Relaxed structures: R-3c Ni3C(10-14) on Fm-3m Cu(111)

2 cells of Ni3C(10-14) on 11 of Cu(111), with [20-2-1] along [2-31]; the film is strained by +2.1% and −3.3% in the plane and +0.8% along its normal. The learned potential PET-MAD placed the film on the substrate, for up to three pairs of terminations. DFT then relaxed up to 6 Å on each side of the interface, with the rest of the substrate held and the rest of the film rigid, and the same atoms of each slab alone.

The interface (20 C, 66 Cu and 60 Ni atoms), relaxed in r2SCAN+rVV10:
146
Lattice="-1.262 6.5574 0 -8.8338 -2.1858 0 0 0 38.4" pbc="T T F"
Cu -7.571 -1.462 7.507
Cu -8.833 0.724 7.507
Cu -6.309 0.724 7.507
Cu -3.785 0.724 7.507
Cu -1.261 0.724 7.507
Cu -7.571 2.909 7.507
Cu -5.047 2.909 7.507
Cu -2.523 2.909 7.507
Cu -6.309 5.095 7.507
Cu -3.785 5.095 7.507
Cu -1.261 5.095 7.507
Cu -8.834 -0.734 9.534
Cu -6.31 -0.734 9.534
Cu -3.786 -0.734 9.534
Cu -7.572 1.452 9.534
Cu -5.048 1.452 9.534
Cu -2.524 1.452 9.534
Cu -8.834 3.638 9.534
Cu -6.31 3.638 9.534
Cu -3.786 3.638 9.534
Cu -1.262 3.638 9.534
Cu -2.524 5.824 9.534
Cu -8.829 -2.184 11.567
Cu -7.567 0.002 11.567
Cu -5.043 0.002 11.567
Cu -2.519 0.002 11.567
Cu -8.829 2.188 11.567
Cu -6.305 2.188 11.567
Cu -3.781 2.188 11.567
Cu -1.257 2.188 11.567
Cu -7.567 4.374 11.567
Cu -5.043 4.374 11.567
Cu -2.519 4.374 11.567
Cu -7.569 -1.436 13.601
Cu -8.842 0.732 13.627
Cu -6.305 0.731 13.628
Cu -3.791 0.724 13.616
Cu -1.249 0.716 13.61
Cu -7.564 2.903 13.596
Cu -5.04 2.917 13.618
Cu -2.538 2.906 13.63
Cu -6.322 5.095 13.618
Cu -3.795 5.1 13.636
Cu -1.278 5.084 13.606
Cu -8.835 3.651 15.543
Cu -2.484 1.399 15.627
Cu -8.813 -0.717 15.678
Cu -6.309 -0.71 15.692
Cu -3.827 -0.735 15.665
Cu -7.558 1.434 15.675
Cu -5.04 1.476 15.678
Cu -6.305 3.617 15.656
Cu -1.319 3.6 15.685
Cu -3.793 3.665 15.716
Cu -2.523 5.78 15.687
Cu -8.874 2.262 17.501
Cu -3.618 2.144 17.59
Cu -10.051 4.331 17.606
Cu -7.612 4.332 17.598
Cu -2.578 -0.101 17.676
Cu -5.035 0.127 17.759
Cu -1.202 2.104 17.776
Cu -6.375 2.203 17.815
Cu -5.12 4.386 17.755
Cu -7.534 -0.041 17.931
Cu -2.519 4.308 18.304
Ni -1.212 0.132 19.524
Ni -8.895 1.278 19.495
Ni -4.646 2.788 19.485
Ni -5.774 -1.162 19.564
Ni -8.798 3.716 19.857
Ni -2.294 2.212 20.029
Ni -4.297 5.102 20.011
Ni -6.574 1.049 20.065
Ni -4.151 0.618 20.894
Ni -1.997 4.588 20.934
C -5.861 5.33 20.938
C -1.392 6.369 20.935
Ni -8.494 -0.574 20.98
C -5.343 2.058 20.971
C -0.948 3.028 20.986
Ni -6.484 3.525 21.06
Ni -1.817 0.212 21.838
Ni -8.398 1.932 21.8
Ni -3.971 3.106 21.81
Ni -6.217 -0.824 21.887
Ni -9.509 4.054 22.638
Ni -5.116 5.2 22.639
Ni -5.925 1.531 22.654
Ni -1.512 2.586 22.669
Ni -2.675 4.724 23.449
C -6.933 -1.456 23.475
C -2.515 -0.354 23.464
Ni -8.034 0.012 23.517
Ni -3.62 1.117 23.496
C -7.573 1.823 23.463
C -3.159 2.926 23.467
Ni -7.099 3.627 23.485
Ni -5.595 -0.419 24.294
Ni -1.17 0.659 24.282
Ni -9.205 2.141 24.294
Ni -4.788 3.252 24.298
Ni -6.777 1.674 25.148
Ni -2.36 2.767 25.148
Ni -8.854 4.558 25.138
Ni -4.437 5.651 25.138
C -4.802 -0.583 25.967
Ni -8.754 0.128 25.952
C -0.385 0.51 25.967
Ni -4.337 1.221 25.952
C -5.435 2.696 25.967
C -1.018 3.788 25.967
Ni -6.532 4.17 25.981
Ni -2.115 5.263 25.981
Ni -6.443 -0.261 26.783
Ni -2.026 0.832 26.783
Ni -8.505 2.63 26.769
Ni -4.088 3.723 26.769
Ni -8.434 -1.83 27.648
Ni -4.017 -0.737 27.648
Ni -6.087 2.142 27.63
Ni -1.67 3.235 27.63
Ni -8.186 0.67 28.438
Ni -3.77 1.763 28.438
Ni -7.24 4.279 28.411
Ni -2.823 5.372 28.411
C -7.085 -0.806 28.459
C -2.668 0.287 28.459
C -7.721 2.477 28.457
C -3.304 3.57 28.457
Ni -5.778 0.227 29.311
Ni -1.362 1.32 29.311
Ni -9.338 2.793 29.316
Ni -4.921 3.886 29.316
Ni -7.734 -1.383 30.11
Ni -3.317 -0.29 30.11
Ni -6.96 2.316 30.145
Ni -2.543 3.409 30.145
Ni -9.019 0.766 30.781
Ni -4.602 1.859 30.781
Ni -6.583 4.871 30.813
Ni -2.166 5.963 30.813
C -4.905 0.074 30.931
C -0.488 1.166 30.931
C -5.644 3.325 30.924
C -1.227 4.418 30.924

The strained slab of R-3c Ni3C(10-14) alone (20 C and 60 Ni atoms), relaxed in r2SCAN+rVV10:
80
Lattice="-1.262 6.5574 0 -8.8338 -2.1858 0 0 0 25.6" pbc="T T F"
Ni -5.857 -1.108 7.133
Ni -1.441 -0.014 7.133
Ni -8.808 1.551 7.076
Ni -4.391 2.645 7.076
Ni -6.616 1.02 7.811
Ni -2.199 2.114 7.811
Ni -8.723 3.812 7.793
Ni -4.306 4.905 7.793
Ni -8.537 -0.53 8.493
Ni -4.12 0.562 8.492
C -5.29 2.034 8.478
C -0.874 3.127 8.478
C -5.92 5.33 8.452
C -1.503 6.424 8.452
Ni -6.41 3.501 8.601
Ni -1.993 4.595 8.602
Ni -8.355 1.964 9.424
Ni -3.938 3.057 9.423
Ni -6.275 -0.893 9.454
Ni -1.858 0.201 9.454
Ni -5.9 1.524 10.235
Ni -1.483 2.617 10.235
Ni -9.561 4.101 10.227
Ni -5.144 5.194 10.226
C -6.95 -1.473 11.07
C -2.533 -0.38 11.07
Ni -8.039 0.012 11.107
Ni -3.623 1.105 11.108
C -7.541 1.812 11.069
C -3.124 2.905 11.068
Ni -7.087 3.625 11.064
Ni -2.67 4.718 11.064
Ni -5.598 -0.435 11.881
Ni -1.181 0.658 11.881
Ni -9.19 2.149 11.888
Ni -4.773 3.242 11.888
Ni -6.77 1.67 12.744
Ni -2.353 2.763 12.744
Ni -8.847 4.555 12.734
Ni -4.43 5.648 12.734
Ni -8.747 0.124 13.548
Ni -4.33 1.217 13.548
C -4.795 -0.587 13.563
C -0.378 0.506 13.563
C -5.428 2.692 13.564
C -1.011 3.785 13.564
Ni -6.525 4.167 13.578
Ni -2.108 5.26 13.578
Ni -6.436 -0.265 14.38
Ni -2.019 0.828 14.38
Ni -8.498 2.627 14.366
Ni -4.081 3.72 14.366
Ni -8.427 -1.834 15.245
Ni -4.01 -0.741 15.245
Ni -6.08 2.139 15.227
Ni -1.663 3.232 15.227
Ni -8.179 0.667 16.034
Ni -3.763 1.76 16.034
Ni -7.233 4.275 16.007
Ni -2.816 5.368 16.007
C -7.078 -0.81 16.055
C -2.661 0.283 16.055
C -7.714 2.474 16.054
C -3.297 3.567 16.054
Ni -5.771 0.224 16.907
Ni -1.355 1.317 16.907
Ni -9.331 2.79 16.913
Ni -4.914 3.883 16.913
Ni -7.727 -1.387 17.706
Ni -3.31 -0.294 17.706
Ni -6.953 2.313 17.742
Ni -2.536 3.405 17.742
Ni -9.012 0.763 18.378
Ni -4.595 1.856 18.378
Ni -6.576 4.867 18.41
Ni -2.159 5.96 18.41
C -4.898 0.07 18.528
C -0.481 1.163 18.528
C -5.637 3.321 18.52
C -1.22 4.414 18.52

The interface (20 C, 66 Cu and 60 Ni atoms), relaxed in r2SCAN+rVV10:
146
Lattice="-1.262 6.5574 0 -8.8338 -2.1858 0 0 0 38.4" pbc="T T F"
Cu -7.571 -1.462 7.654
Cu -8.833 0.724 7.654
Cu -6.309 0.724 7.654
Cu -3.785 0.724 7.654
Cu -1.261 0.724 7.654
Cu -7.571 2.909 7.654
Cu -5.047 2.909 7.654
Cu -2.523 2.909 7.654
Cu -6.309 5.095 7.654
Cu -3.785 5.095 7.654
Cu -1.261 5.095 7.654
Cu -8.834 -0.734 9.681
Cu -6.31 -0.734 9.681
Cu -3.786 -0.734 9.681
Cu -7.572 1.452 9.681
Cu -5.048 1.452 9.681
Cu -2.524 1.452 9.681
Cu -8.834 3.638 9.681
Cu -6.31 3.638 9.681
Cu -3.786 3.638 9.681
Cu -1.262 3.638 9.681
Cu -2.524 5.824 9.681
Cu -8.829 -2.184 11.714
Cu -7.567 0.002 11.714
Cu -5.043 0.002 11.714
Cu -2.519 0.002 11.714
Cu -8.829 2.188 11.714
Cu -6.305 2.188 11.714
Cu -3.781 2.188 11.714
Cu -1.257 2.188 11.714
Cu -7.567 4.374 11.714
Cu -5.043 4.374 11.714
Cu -2.519 4.374 11.714
Cu -8.823 0.716 13.739
Cu -1.256 5.114 13.747
Cu -7.564 -1.457 13.766
Cu -6.299 0.737 13.752
Cu -3.791 0.718 13.775
Cu -1.271 0.731 13.775
Cu -7.574 2.916 13.774
Cu -5.053 2.919 13.778
Cu -2.539 2.901 13.763
Cu -6.307 5.094 13.76
Cu -3.771 5.09 13.77
Cu -1.243 3.634 15.705
Cu -8.813 -0.763 15.812
Cu -3.745 -0.779 15.799
Cu -6.286 -0.703 15.788
Cu -7.556 1.439 15.79
Cu -2.574 1.426 15.846
Cu -5.042 1.485 15.832
Cu -6.32 3.647 15.84
Cu -8.83 3.664 15.83
Cu -2.49 5.836 15.827
Cu -3.797 3.602 15.855
Cu -4.916 0.017 17.736
Cu -8.834 2.158 17.74
Cu -1.25 2.217 17.677
Cu -2.452 4.302 17.725
Cu -7.557 4.521 17.843
Cu -2.45 -0.079 17.9
Cu -7.604 -0.004 17.873
Cu -6.356 2.189 17.888
Cu -5.089 4.315 17.93
Cu -10.08 4.302 18.128
Cu -3.716 2.147 18.425
Ni -6.082 0.477 19.682
Ni -1.563 1.34 19.745
Ni -7.952 3.162 19.681
Ni -3.538 4.438 19.732
Ni -1.214 3.942 19.988
Ni -3.583 -0.048 20.119
Ni -7.901 -1.174 20.192
C -4.632 1.435 20.232
Ni -5.662 2.941 20.206
C -9.616 3.564 20.22
C -5.238 4.716 20.227
C -9.061 0.237 20.289
Ni -7.79 1.274 21.135
Ni -3.278 2.417 21.066
Ni -6.851 5.026 21.054
Ni -2.384 6.014 21.096
Ni -5.232 0.895 21.953
Ni -0.809 1.937 22.01
Ni -8.895 3.451 21.975
Ni -4.507 4.555 21.985
Ni -2.926 0.451 22.73
Ni -6.432 2.974 22.691
Ni -1.999 4.052 22.697
C -7.51 4.452 22.737
Ni -7.339 -0.637 22.776
C -6.88 1.168 22.77
C -2.474 2.256 22.754
C -3.106 5.52 22.761
Ni -4.922 -1.07 23.566
Ni -0.509 -0.001 23.572
Ni -8.52 1.504 23.59
Ni -4.112 2.581 23.568
Ni -6.1 1.016 24.446
Ni -1.697 2.108 24.447
Ni -8.162 3.907 24.418
Ni -3.748 4.986 24.43
Ni -8.075 -0.527 25.226
Ni -3.659 0.566 25.226
C -9.174 0.948 25.242
C -4.757 2.04 25.242
C -9.803 4.227 25.241
C -5.386 5.319 25.241
Ni -5.853 3.515 25.255
Ni -1.436 4.608 25.255
Ni -5.754 -0.918 26.07
Ni -1.338 0.175 26.07
Ni -7.826 1.966 26.058
Ni -3.409 3.059 26.058
Ni -5.409 1.491 26.91
Ni -0.992 2.583 26.91
Ni -9 4.079 26.922
Ni -4.583 5.172 26.922
Ni -7.492 0.018 27.748
Ni -3.075 1.111 27.748
C -7.043 1.826 27.739
C -2.626 2.919 27.739
Ni -6.579 3.625 27.698
Ni -2.162 4.718 27.698
C -6.4 -1.454 27.75
C -1.983 -0.361 27.75
Ni -5.02 -0.449 28.514
Ni -0.603 0.644 28.514
Ni -8.699 2.112 28.527
Ni -4.282 3.205 28.527
Ni -6.217 1.707 29.419
Ni -1.8 2.8 29.419
Ni -8.344 4.564 29.439
Ni -3.927 5.657 29.439
Ni -8.28 0.115 30.168
Ni -3.863 1.208 30.168
Ni -5.978 4.175 30.179
Ni -1.561 5.268 30.179
C -8.692 -1.684 30.295
C -4.276 -0.591 30.295
C -9.322 1.609 30.305
C -4.905 2.702 30.305
Ni -5.954 -0.256 30.784
Ni -1.537 0.837 30.784
Ni -7.922 2.599 30.801
Ni -3.506 3.692 30.801

The strained slab of R-3c Ni3C(10-14) alone (20 C and 60 Ni atoms), relaxed in r2SCAN+rVV10:
80
Lattice="-1.262 6.5574 0 -8.8338 -2.1858 0 0 0 25.6" pbc="T T F"
Ni -5.961 0.38 7.236
Ni -1.542 1.471 7.236
Ni -7.953 3.246 7.243
Ni -3.536 4.339 7.243
C -8.989 0.281 7.723
C -4.573 1.374 7.724
C -9.622 3.569 7.735
C -5.205 4.662 7.735
Ni -7.926 -1.194 7.894
Ni -3.51 -0.101 7.892
Ni -5.62 2.868 7.896
Ni -1.203 3.96 7.895
Ni -7.67 1.268 8.62
Ni -3.252 2.36 8.619
Ni -6.814 4.964 8.607
Ni -2.397 6.056 8.607
Ni -5.195 0.899 9.526
Ni -0.779 1.991 9.526
Ni -8.89 3.44 9.539
Ni -4.473 4.533 9.539
Ni -7.324 -0.645 10.349
Ni -2.906 0.448 10.348
C -6.854 1.152 10.31
C -2.438 2.245 10.309
Ni -6.412 2.964 10.302
Ni -1.996 4.057 10.301
C -7.504 4.434 10.294
C -3.087 5.527 10.295
Ni -4.907 -1.086 11.116
Ni -0.49 0.006 11.116
Ni -8.501 1.487 11.126
Ni -4.084 2.58 11.126
Ni -6.09 1.019 12.007
Ni -1.673 2.112 12.007
Ni -8.149 3.908 11.984
Ni -3.732 5 11.984
Ni -8.058 -0.522 12.783
Ni -3.641 0.571 12.783
C -9.156 0.952 12.798
C -4.74 2.045 12.798
Ni -5.836 3.52 12.812
C -9.785 4.231 12.797
Ni -1.419 4.613 12.812
C -5.368 5.324 12.797
Ni -5.737 -0.913 13.627
Ni -1.32 0.18 13.627
Ni -7.809 1.971 13.615
Ni -3.392 3.064 13.615
Ni -5.391 1.495 14.466
Ni -0.974 2.588 14.466
Ni -8.983 4.084 14.479
Ni -4.566 5.177 14.479
C -6.382 -1.449 15.307
C -1.966 -0.356 15.307
Ni -7.475 0.023 15.305
Ni -3.058 1.116 15.305
C -7.026 1.831 15.296
C -2.609 2.924 15.296
Ni -6.562 3.63 15.255
Ni -2.145 4.723 15.255
Ni -5.002 -0.445 16.07
Ni -0.585 0.648 16.07
Ni -8.681 2.117 16.084
Ni -4.264 3.21 16.084
Ni -6.199 1.711 16.975
Ni -1.782 2.804 16.975
Ni -8.327 4.569 16.996
Ni -3.91 5.662 16.996
Ni -8.263 0.12 17.725
Ni -3.846 1.213 17.725
Ni -5.961 4.18 17.736
Ni -1.544 5.273 17.736
C -8.675 -1.679 17.851
C -4.258 -0.587 17.851
C -9.305 1.614 17.862
C -4.888 2.707 17.862
Ni -5.936 -0.251 18.34
Ni -1.52 0.842 18.34
Ni -7.905 2.604 18.358
Ni -3.488 3.697 18.358

The interface (20 C, 66 Cu and 60 Ni atoms), relaxed in r2SCAN+rVV10:
146
Lattice="-1.262 6.5574 0 -8.8338 -2.1858 0 0 0 38.4" pbc="T T F"
Cu -7.571 -1.462 7.542
Cu -8.833 0.724 7.542
Cu -6.309 0.724 7.542
Cu -3.785 0.724 7.542
Cu -1.261 0.724 7.542
Cu -7.571 2.909 7.542
Cu -5.047 2.909 7.542
Cu -2.523 2.909 7.542
Cu -6.309 5.095 7.542
Cu -3.785 5.095 7.542
Cu -1.261 5.095 7.542
Cu -8.834 -0.734 9.569
Cu -6.31 -0.734 9.569
Cu -3.786 -0.734 9.569
Cu -7.572 1.452 9.569
Cu -5.048 1.452 9.569
Cu -2.524 1.452 9.569
Cu -8.834 3.638 9.569
Cu -6.31 3.638 9.569
Cu -3.786 3.638 9.569
Cu -1.262 3.638 9.569
Cu -2.524 5.824 9.569
Cu -8.829 -2.184 11.602
Cu -7.567 0.002 11.602
Cu -5.043 0.002 11.602
Cu -2.519 0.002 11.602
Cu -8.829 2.188 11.602
Cu -6.305 2.188 11.602
Cu -3.781 2.188 11.602
Cu -1.257 2.188 11.602
Cu -7.567 4.374 11.602
Cu -5.043 4.374 11.602
Cu -2.519 4.374 11.602
Cu -8.828 0.727 13.63
Cu -7.578 2.916 13.649
Cu -6.304 5.099 13.649
Cu -3.776 5.09 13.642
Cu -7.563 -1.456 13.655
Cu -6.301 0.723 13.661
Cu -3.783 0.743 13.655
Cu -1.278 0.721 13.663
Cu -5.05 2.913 13.659
Cu -2.517 2.904 13.655
Cu -1.253 5.113 13.664
Cu -6.29 -0.754 15.714
Cu -8.847 -0.742 15.655
Cu -3.758 -0.709 15.654
Cu -7.575 1.45 15.674
Cu -5.037 1.465 15.744
Cu -6.338 3.64 15.692
Cu -3.759 3.597 15.684
Cu -1.245 3.651 15.665
Cu -2.541 5.805 15.727
Cu -2.55 1.443 15.774
Cu -8.806 3.66 15.753
Cu -4.984 4.394 17.556
Cu -4.978 -0.052 17.706
Cu -7.606 -0.031 17.66
Cu -0.006 0.028 17.717
Cu -8.798 2.176 17.746
Cu -6.363 2.198 17.718
Cu -1.218 2.238 17.664
Cu -2.555 4.289 17.753
Cu -2.495 -0.026 17.889
Cu -3.9 2.166 18.129
Cu -7.654 4.375 18.129
C -5.277 -1.148 19.42
C -1.026 0.045 19.433
C -1.63 3.309 19.368
C -5.935 2.067 19.581
Ni -6.372 0.315 19.651
Ni -2.048 1.522 19.742
Ni -5.599 3.836 19.697
Ni -1.231 5.091 19.655
Ni -8.409 -1.15 20.144
Ni -3.9 -0.167 20.16
Ni -7.649 2.462 20.195
Ni -3.231 3.678 20.276
Ni -0.796 3.144 21.076
Ni -7.292 4.904 21.091
Ni -2.855 6.073 21.146
Ni -5.116 1.928 21.189
C -7.671 -1.327 21.877
C -3.247 -0.238 21.933
Ni -7.2 0.472 21.945
C -8.285 1.957 21.895
C -3.838 3.058 21.944
Ni -2.761 1.567 22.036
Ni -9.381 3.434 21.978
Ni -4.972 4.511 22.006
Ni -6.927 2.96 22.711
Ni -2.506 4.092 22.728
Ni -4.881 0.061 22.75
Ni -0.436 1.209 22.753
Ni -6.869 -1.489 23.591
Ni -2.458 -0.405 23.63
Ni -8.935 1.417 23.588
Ni -4.519 2.504 23.617
C -5.531 -0.462 24.42
C -1.114 0.631 24.42
Ni -6.627 1.012 24.434
Ni -2.21 2.105 24.434
C -6.159 2.817 24.42
C -1.742 3.91 24.42
Ni -5.694 4.62 24.404
Ni -1.277 5.713 24.404
Ni -8.6 -0.536 25.237
Ni -4.183 0.556 25.237
Ni -7.79 3.137 25.249
Ni -3.373 4.23 25.249
Ni -6.186 -1.019 26.085
Ni -1.77 0.074 26.085
Ni -5.355 2.666 26.094
Ni -0.938 3.759 26.094
C -7.829 -0.677 26.917
C -3.412 0.416 26.917
Ni -7.333 1.121 26.878
Ni -2.916 2.213 26.878
C -8.422 2.606 26.915
C -4.005 3.699 26.915
Ni -9.543 4.068 26.921
Ni -5.126 5.161 26.921
Ni -5.055 0.708 27.748
Ni -0.638 1.801 27.748
Ni -7.069 3.595 27.752
Ni -2.652 4.688 27.752
Ni -9.098 2.03 28.532
Ni -4.681 3.123 28.532
Ni -7.008 -0.821 28.558
Ni -2.591 0.272 28.558
Ni -5.809 5.287 29.389
Ni -1.392 6.38 29.389
C -5.665 0.204 29.499
C -1.248 1.297 29.499
Ni -6.824 1.673 29.493
Ni -2.407 2.766 29.493
C -6.295 3.466 29.517
C -1.878 4.559 29.517
Ni -8.736 0.119 30.157
Ni -4.319 1.212 30.157
Ni -7.922 3.877 30.177
Ni -3.505 4.97 30.177
Ni -6.557 -0.427 30.906
Ni -2.14 0.666 30.906
Ni -9.52 2.235 30.851
Ni -5.103 3.328 30.851

The strained slab of R-3c Ni3C(10-14) alone (20 C and 60 Ni atoms), relaxed in r2SCAN+rVV10:
80
Lattice="-1.262 6.5574 0 -8.8338 -2.1858 0 0 0 25.6" pbc="T T F"
C -5.315 -1.064 7.096
C -0.898 0.029 7.096
C -6.052 2.184 7.09
C -1.635 3.277 7.09
Ni -6.346 0.403 7.237
Ni -1.929 1.496 7.237
Ni -5.647 3.944 7.215
Ni -1.23 5.037 7.215
Ni -8.412 -1.158 7.862
Ni -3.994 -0.065 7.862
Ni -7.63 2.564 7.901
Ni -3.214 3.657 7.901
Ni -5.175 2.024 8.707
Ni -0.759 3.117 8.707
Ni -7.292 4.947 8.711
Ni -2.875 6.04 8.711
C -7.663 -1.321 9.548
C -3.246 -0.228 9.548
C -8.275 1.965 9.54
C -3.858 3.058 9.54
Ni -7.186 0.487 9.565
Ni -2.769 1.58 9.565
Ni -9.389 3.434 9.592
Ni -4.972 4.527 9.592
Ni -4.876 0.112 10.375
Ni -0.459 1.205 10.375
Ni -6.933 2.997 10.352
Ni -2.516 4.09 10.352
Ni -6.877 -1.474 11.241
Ni -2.46 -0.381 11.241
Ni -8.932 1.425 11.22
Ni -4.515 2.518 11.22
C -5.527 -0.443 12.04
C -1.111 0.649 12.04
C -6.156 2.836 12.039
C -1.739 3.928 12.039
Ni -5.691 4.639 12.024
Ni -1.274 5.732 12.024
Ni -6.624 1.031 12.053
Ni -2.207 2.124 12.053
Ni -8.597 -0.518 12.856
Ni -4.18 0.575 12.856
Ni -7.787 3.156 12.868
Ni -3.37 4.249 12.868
Ni -6.183 -1 13.705
Ni -1.766 0.092 13.705
Ni -5.352 2.685 13.714
Ni -0.935 3.778 13.714
C -7.826 -0.659 14.536
C -3.409 0.434 14.536
Ni -7.33 1.139 14.498
Ni -2.913 2.232 14.498
C -8.419 2.625 14.535
C -4.002 3.718 14.535
Ni -9.54 4.087 14.541
Ni -5.123 5.18 14.541
Ni -5.052 0.727 15.367
Ni -0.635 1.819 15.367
Ni -7.066 3.614 15.372
Ni -2.649 4.707 15.372
Ni -7.004 -0.802 16.177
Ni -2.587 0.291 16.177
Ni -9.094 2.049 16.152
Ni -4.678 3.142 16.152
Ni -5.806 5.306 17.008
Ni -1.389 6.399 17.008
C -5.662 0.223 17.119
C -1.245 1.316 17.119
Ni -6.821 1.692 17.113
Ni -2.404 2.785 17.113
C -6.292 3.485 17.137
C -1.875 4.578 17.137
Ni -8.733 0.138 17.777
Ni -4.316 1.231 17.777
Ni -7.919 3.895 17.797
Ni -3.502 4.988 17.797
Ni -6.554 -0.408 18.525
Ni -2.137 0.685 18.525
Ni -9.517 2.254 18.47
Ni -5.1 3.347 18.47
